Relaxed surfaces of Mn2AlSi (I4/mmm)

Miller indices refer to the conventional cell with roughly a = 3.8 Å, c = 7.0 Å. A slab's termination, or an adsorbate's site, needn't be the most stable one. Unless it was free, the lattice is the bulk crystal's, which may come from another functional.

A (112) slab (8 Al, 16 Mn and 8 Si atoms), relaxed in RPBE:
32
Lattice="5.3489 0 0 0 8.9414 0 0 0 20.7094" pbc="T T F"
Al 2.674 2.996 6.858
Al 2.674 7.466 6.858
Si 0 3.024 7.084
Si 0 7.495 7.084
Mn 1.331 0.762 7.221
Mn 4.018 0.762 7.221
Mn 1.331 5.233 7.221
Mn 4.018 5.233 7.221
Al 0 1.286 9.328
Si 2.674 1.307 9.292
Mn 1.344 3.5 9.257
Mn 4.005 3.5 9.257
Al 0 5.757 9.328
Si 2.674 5.778 9.292
Mn 1.344 7.971 9.257
Mn 4.005 7.971 9.257
Si 0 4.105 11.417
Al 2.674 4.127 11.381
Si 0 8.576 11.417
Al 2.674 8.597 11.381
Mn 1.331 1.913 11.452
Mn 4.018 1.913 11.452
Mn 1.331 6.383 11.452
Mn 4.018 6.383 11.452
Mn 1.344 0.18 13.488
Mn 4.005 0.18 13.488
Mn 1.344 4.65 13.488
Mn 4.005 4.65 13.488
Si 2.674 2.388 13.626
Si 2.674 6.859 13.626
Al 0 2.417 13.852
Al 0 6.888 13.852

A (112) slab with H added as an adsorbate (16 Al, 1 H, 32 Mn and 16 Si atoms, net moment 0.1 μB), relaxed in RPBE with the first 32 atoms held:
65
Lattice="5.3489 8.9414 0 -5.3489 8.9414 0 0 0 20.7094" pbc="T T F"
Al -2.674 7.466 5.608
Al 2.674 7.466 5.608
Al -2.674 11.937 5.608
Al 2.674 11.937 5.608
Si 0 3.024 5.834
Si 0 7.495 5.834
Si 0 11.966 5.834
Si 0 16.436 5.834
Mn -1.331 5.233 5.971
Mn 1.331 5.233 5.971
Mn -4.018 9.703 5.971
Mn -1.331 9.703 5.971
Mn 1.331 9.703 5.971
Mn 4.018 9.703 5.971
Mn -1.331 14.174 5.971
Mn 1.331 14.174 5.971
Mn -1.344 3.5 8.007
Mn 1.344 3.5 8.007
Si -2.674 5.778 8.042
Si 2.674 5.778 8.042
Mn -4.005 7.971 8.007
Mn -1.344 7.971 8.007
Mn 1.344 7.971 8.007
Mn 4.005 7.971 8.007
Si -2.674 10.248 8.042
Si 2.674 10.248 8.042
Mn -1.344 12.441 8.007
Mn 1.344 12.441 8.007
Al 0 1.286 8.078
Al 0 5.757 8.078
Al 0 10.227 8.078
Al 0 14.698 8.078
Si 0 4.117 10.14
Al -2.675 8.604 10.13
Al 2.675 8.604 10.13
Al -2.675 13.078 10.136
Al 2.675 13.078 10.136
Mn -1.331 6.384 10.205
Mn 1.331 6.384 10.204
Si 0 8.588 10.164
Mn -4.02 10.869 10.206
Mn -1.332 10.86 10.199
Mn 1.332 10.86 10.2
Mn 4.02 10.869 10.206
Si 0 13.054 10.171
Mn -1.33 15.336 10.206
Mn 1.33 15.336 10.206
Si 0 17.531 10.163
Mn -1.322 4.668 12.238
Mn 1.322 4.668 12.238
Mn -4 9.123 12.238
Mn -1.347 9.139 12.238
Mn 1.347 9.139 12.238
Mn 4 9.124 12.238
Mn -1.349 13.606 12.245
Mn 1.349 13.606 12.245
Si -2.667 6.866 12.383
Si 2.667 6.866 12.383
Si -2.668 11.344 12.366
Si 2.668 11.344 12.366
Al 0 2.364 12.547
Al 0 6.928 12.561
Al 0 11.377 12.599
Al 0 15.839 12.613
H 0 4.114 13.324

A (112) slab (16 Al, 32 Mn and 16 Si atoms), relaxed in RPBE with the first 32 atoms held:
64
Lattice="5.3489 8.9414 0 -5.3489 8.9414 0 0 0 20.7094" pbc="T T F"
Al -2.674 7.466 5.608
Al 2.674 7.466 5.608
Al -2.674 11.937 5.608
Al 2.674 11.937 5.608
Si 0 3.024 5.834
Si 0 7.495 5.834
Si 0 11.966 5.834
Si 0 16.436 5.834
Mn -1.331 5.233 5.971
Mn 1.331 5.233 5.971
Mn -4.018 9.703 5.971
Mn -1.331 9.703 5.971
Mn 1.331 9.703 5.971
Mn 4.018 9.703 5.971
Mn -1.331 14.174 5.971
Mn 1.331 14.174 5.971
Mn -1.344 3.5 8.007
Mn 1.344 3.5 8.007
Si -2.674 5.778 8.042
Si 2.674 5.778 8.042
Mn -4.005 7.971 8.007
Mn -1.344 7.971 8.007
Mn 1.344 7.971 8.007
Mn 4.005 7.971 8.007
Si -2.674 10.248 8.042
Si 2.674 10.248 8.042
Mn -1.344 12.441 8.007
Mn 1.344 12.441 8.007
Al 0 1.286 8.078
Al 0 5.757 8.078
Al 0 10.227 8.078
Al 0 14.698 8.078
Al -2.674 8.599 10.129
Al 2.674 8.599 10.129
Al -2.675 13.07 10.13
Al 2.675 13.07 10.13
Si 0 4.106 10.166
Mn -1.331 6.385 10.202
Mn 1.331 6.385 10.202
Si 0 8.578 10.166
Mn -4.017 10.854 10.201
Mn -1.331 10.856 10.201
Mn 1.331 10.856 10.201
Mn 4.017 10.855 10.201
Si 0 13.049 10.167
Mn -1.331 15.326 10.202
Mn 1.331 15.326 10.202
Si 0 17.519 10.166
Mn -1.344 4.653 12.239
Mn 1.344 4.653 12.239
Mn -4.004 9.123 12.236
Mn -1.344 9.126 12.236
Mn 1.344 9.126 12.236
Mn 4.004 9.123 12.236
Mn -1.344 13.595 12.237
Mn 1.344 13.595 12.237
Si -2.674 6.863 12.376
Si 2.674 6.863 12.375
Si -2.675 11.333 12.376
Si 2.675 11.333 12.376
Al 0 2.419 12.602
Al 0 6.892 12.602
Al 0 11.362 12.601
Al 0 15.833 12.601

A (112) slab with Al6Si2 beyond the crystal's formula (14 Al, 16 Mn and 10 Si atoms), relaxed in r2SCAN:
40
Lattice="5.3478 0 0 0 8.9732 0 0 0 22.8686" pbc="T T F"
Al 4.011 3.477 6.854
Al 1.336 7.963 6.853
Al 0.009 1.247 7.043
Al 5.338 5.734 7.043
Si 2.678 1.288 7.146
Mn 1.335 3.494 7.118
Si 2.669 5.774 7.146
Mn 4.012 7.981 7.118
Mn 4.026 1.98 9.241
Mn 1.322 6.467 9.241
Mn 1.341 1.949 9.312
Si 0 4.202 9.32
Al 2.681 4.195 9.281
Mn 4.007 6.436 9.312
Si 0 8.688 9.32
Al 2.667 8.682 9.281
Mn 1.345 0.355 11.434
Mn 4.012 0.355 11.434
Al 0 2.599 11.434
Si 2.674 2.599 11.434
Mn 1.336 4.842 11.434
Mn 4.004 4.842 11.434
Al 0 7.085 11.434
Si 2.674 7.085 11.434
Si 0 0.996 13.549
Si 0 5.482 13.549
Al 2.667 1.002 13.588
Mn 1.322 3.217 13.628
Mn 4.007 3.248 13.557
Al 2.681 5.489 13.588
Mn 1.341 7.735 13.557
Mn 4.026 7.704 13.628
Si 2.669 3.91 15.723
Si 2.678 8.396 15.723
Mn 4.012 1.704 15.751
Al 5.338 3.95 15.826
Mn 1.335 6.19 15.751
Al 0.009 8.437 15.826
Al 1.336 1.721 16.015
Al 4.011 6.208 16.015

A (112) slab with Al3Si beyond the crystal's formula (12 Al, 18 Mn and 10 Si atoms), relaxed in r2SCAN:
40
Lattice="5.3478 0 0 0 8.9732 0 0 0 22.8686" pbc="T T F"
Al 1.321 8.022 6.868
Al 5.32 1.35 6.994
Al 5.305 5.751 6.955
Si 2.703 1.38 7.148
Mn 4.01 3.547 7.149
Mn 1.34 3.555 7.077
Si 2.699 5.802 7.098
Mn 3.993 8.043 7.158
Mn 1.318 6.494 9.224
Mn 4.011 1.938 9.333
Mn 1.327 1.982 9.307
Al 2.668 4.214 9.268
Si 5.34 4.217 9.267
Mn 4.006 6.442 9.307
Si 0.001 8.707 9.31
Al 2.657 8.702 9.288
Mn 1.339 0.372 11.448
Al 0 2.599 11.434
Si 2.674 2.599 11.434
Mn 4.009 4.826 11.421
Mn 1.335 4.859 11.398
Al 0 7.085 11.434
Si 2.674 7.085 11.434
Mn 4.013 0.339 11.47
Mn 1.337 3.259 13.535
Si 0.007 0.98 13.602
Al 2.68 0.984 13.6
Mn 4.021 3.216 13.561
Al 2.691 5.469 13.58
Si 5.347 5.464 13.559
Mn 1.342 7.729 13.562
Mn 4.03 7.677 13.644
Mn 1.337 1.651 15.719
Si 2.645 3.818 15.72
Mn 1.355 6.128 15.71
Mn 4.007 1.642 15.792
Si 2.649 8.369 15.77
Al 0.028 3.848 15.875
Al 0.043 8.42 15.914
Al 4.026 6.149 16.001

A (112) slab with Mn4Si4 beyond the crystal's formula (8 Al, 20 Mn and 12 Si atoms), relaxed in r2SCAN:
40
Lattice="5.3478 0 0 0 8.9732 0 0 0 22.8686" pbc="T T F"
Al 0 1.347 6.963
Si 2.674 1.402 7.109
Mn 1.331 3.64 7.12
Mn 4.017 3.64 7.12
Si 0 5.839 7.107
Si 2.674 5.862 7.122
Mn 1.332 8.022 7.07
Mn 4.016 8.022 7.07
Al 2.674 8.716 9.248
Mn 1.332 1.987 9.308
Mn 4.016 1.987 9.308
Si 0 4.224 9.315
Al 2.674 4.229 9.297
Mn 1.328 6.461 9.303
Mn 4.02 6.461 9.303
Si 0 8.731 9.271
Mn 1.337 0.351 11.423
Mn 4.011 0.351 11.423
Al 0 2.599 11.434
Si 2.674 2.599 11.434
Mn 1.337 4.847 11.446
Mn 4.011 4.847 11.446
Al 0 7.085 11.434
Si 2.674 7.085 11.434
Si 0 0.973 13.554
Al 2.674 0.969 13.572
Mn 1.332 3.211 13.561
Mn 4.016 3.211 13.561
Si 0 5.439 13.597
Al 2.674 5.455 13.621
Mn 1.328 7.709 13.566
Mn 4.02 7.709 13.566
Mn 1.331 1.558 15.748
Mn 4.017 1.558 15.748
Si 2.674 8.309 15.747
Si 2.674 3.796 15.76
Mn 1.332 6.149 15.799
Mn 4.016 6.149 15.799
Si 0 8.332 15.762
Al 0 3.851 15.906

A (112) slab with Al4Si4 beyond the crystal's formula (12 Al, 16 Mn and 12 Si atoms), relaxed in r2SCAN:
40
Lattice="5.3478 0 0 0 8.9732 0 0 0 25.0158" pbc="T T F"
Al 0 5.545 7.125
Al 0 2.95 7.213
Si 2.674 5.518 7.183
Si 2.674 2.938 7.271
Al 2.674 8.733 9.103
Mn 1.343 1.966 9.246
Mn 4.005 1.966 9.246
Mn 1.331 6.532 9.184
Mn 4.017 6.532 9.184
Si 0 8.751 9.252
Si 0 4.306 9.445
Al 2.674 4.257 9.373
Mn 1.344 0.376 11.41
Mn 4.004 0.376 11.41
Al 0 2.617 11.443
Al 0 7.103 11.358
Si 2.674 7.088 11.359
Si 2.674 2.603 11.458
Mn 1.34 4.877 11.509
Mn 4.008 4.877 11.509
Mn 1.334 7.699 13.507
Mn 4.014 7.699 13.507
Si 0 1.001 13.558
Al 2.674 0.986 13.573
Mn 1.33 3.227 13.605
Mn 4.017 3.227 13.605
Si 0 5.489 13.656
Al 2.674 5.474 13.658
Al 0 8.32 15.642
Si 2.674 8.271 15.571
Mn 1.331 1.638 15.769
Mn 4.017 1.638 15.769
Si 2.674 3.826 15.764
Mn 1.343 6.045 15.832
Mn 4.005 6.045 15.832
Al 0 3.844 15.912
Si 0 0.666 17.745
Al 2.674 0.654 17.803
Si 0 7.06 17.834
Al 2.674 7.033 17.891

A (112) slab with Al4Mn4 beyond the crystal's formula (12 Al, 20 Mn and 8 Si atoms), relaxed in r2SCAN:
40
Lattice="5.3478 0 0 0 8.9732 0 0 0 22.8686" pbc="T T F"
Al 0 1.352 6.912
Al 2.674 1.376 6.904
Al 0 5.857 6.906
Si 2.674 5.882 7.108
Mn 1.336 8.047 7.137
Mn 4.012 8.047 7.137
Mn 1.34 3.667 7.17
Mn 4.008 3.667 7.17
Mn 1.329 1.971 9.292
Mn 4.019 1.971 9.292
Si 0 4.235 9.304
Al 2.674 4.219 9.313
Mn 1.33 6.444 9.304
Mn 4.018 6.444 9.304
Si 0 8.713 9.254
Al 2.674 8.712 9.256
Mn 1.335 0.35 11.413
Mn 4.012 0.35 11.413
Al 0 2.599 11.435
Si 2.674 2.599 11.435
Al 0 7.086 11.434
Si 2.674 7.085 11.435
Mn 1.335 4.848 11.456
Mn 4.012 4.848 11.456
Si 0 0.962 13.566
Al 2.674 0.979 13.556
Mn 1.329 3.227 13.577
Mn 4.019 3.227 13.577
Si 0 5.458 13.616
Al 2.674 5.458 13.614
Mn 1.33 7.727 13.565
Mn 4.018 7.727 13.565
Mn 1.34 1.53 15.7
Mn 4.008 1.53 15.7
Mn 1.336 6.124 15.732
Mn 4.012 6.124 15.732
Si 2.674 8.289 15.761
Al 0 3.846 15.957
Al 2.674 3.822 15.965
Al 0 8.314 15.963

A (112) slab with Al8Mn8 beyond the crystal's formula (14 Al, 20 Mn and 6 Si atoms), relaxed in r2SCAN:
40
Lattice="5.3478 0 0 0 8.9732 0 0 0 22.8686" pbc="T T F"
Al 0 1.387 6.882
Al 2.674 1.397 6.908
Al 0 5.874 6.882
Al 2.674 5.884 6.908
Mn 1.325 3.641 7.17
Mn 4.023 3.641 7.17
Mn 1.325 8.127 7.17
Mn 4.023 8.127 7.17
Mn 1.327 1.964 9.292
Mn 4.021 1.964 9.292
Si 0 4.239 9.285
Al 2.674 4.223 9.279
Mn 1.327 6.45 9.292
Mn 4.021 6.45 9.292
Si 0 8.725 9.285
Al 2.674 8.71 9.279
Mn 1.337 0.355 11.434
Mn 4.011 0.355 11.434
Al 0 2.599 11.434
Si 2.674 2.599 11.434
Mn 1.337 4.842 11.434
Mn 4.011 4.842 11.434
Al 0 7.085 11.434
Si 2.674 7.085 11.434
Si 0 0.959 13.583
Al 2.674 0.975 13.59
Mn 1.327 3.234 13.577
Mn 4.021 3.234 13.577
Si 0 5.446 13.583
Al 2.674 5.461 13.59
Mn 1.327 7.721 13.577
Mn 4.021 7.721 13.577
Mn 1.325 1.557 15.699
Mn 4.023 1.557 15.699
Mn 1.325 6.043 15.699
Mn 4.023 6.043 15.699
Al 0 3.81 15.987
Al 2.674 3.8 15.961
Al 0 8.297 15.987
Al 2.674 8.287 15.961

A (112) slab with C added as an adsorbate (8 Al, 1 C, 16 Mn and 8 Si atoms, net moment 3.2 μB), relaxed in RPBE with the first 16 atoms held:
33
Lattice="5.3489 0 0 0 8.9414 0 0 0 20.7094" pbc="T T F"
Al 2.674 2.996 5.608
Al 2.674 7.466 5.608
Si 0 3.024 5.834
Si 0 7.495 5.834
Mn 1.331 0.762 5.971
Mn 4.018 0.762 5.971
Mn 1.331 5.233 5.971
Mn 4.018 5.233 5.971
Si 2.674 1.307 8.042
Mn 1.344 3.5 8.007
Mn 4.005 3.5 8.007
Si 2.674 5.778 8.042
Mn 1.344 7.971 8.007
Mn 4.005 7.971 8.007
Al 0 1.286 8.078
Al 0 5.757 8.078
Al 2.675 4.141 10.105
Mn 1.323 1.936 10.211
Mn 4.026 1.936 10.211
Si 0 4.16 10.2
Mn 1.327 6.402 10.203
Mn 4.022 6.402 10.203
Si 0 8.598 10.167
Al 2.674 8.616 10.151
Mn 1.372 4.71 12.236
Mn 3.977 4.71 12.237
Mn 1.329 0.236 12.282
Mn 4.019 0.236 12.282
Si 2.674 2.487 12.333
Si 2.674 6.895 12.34
Al 0 2.495 12.596
Al 0 6.9 12.65
C 0 4.709 13.381
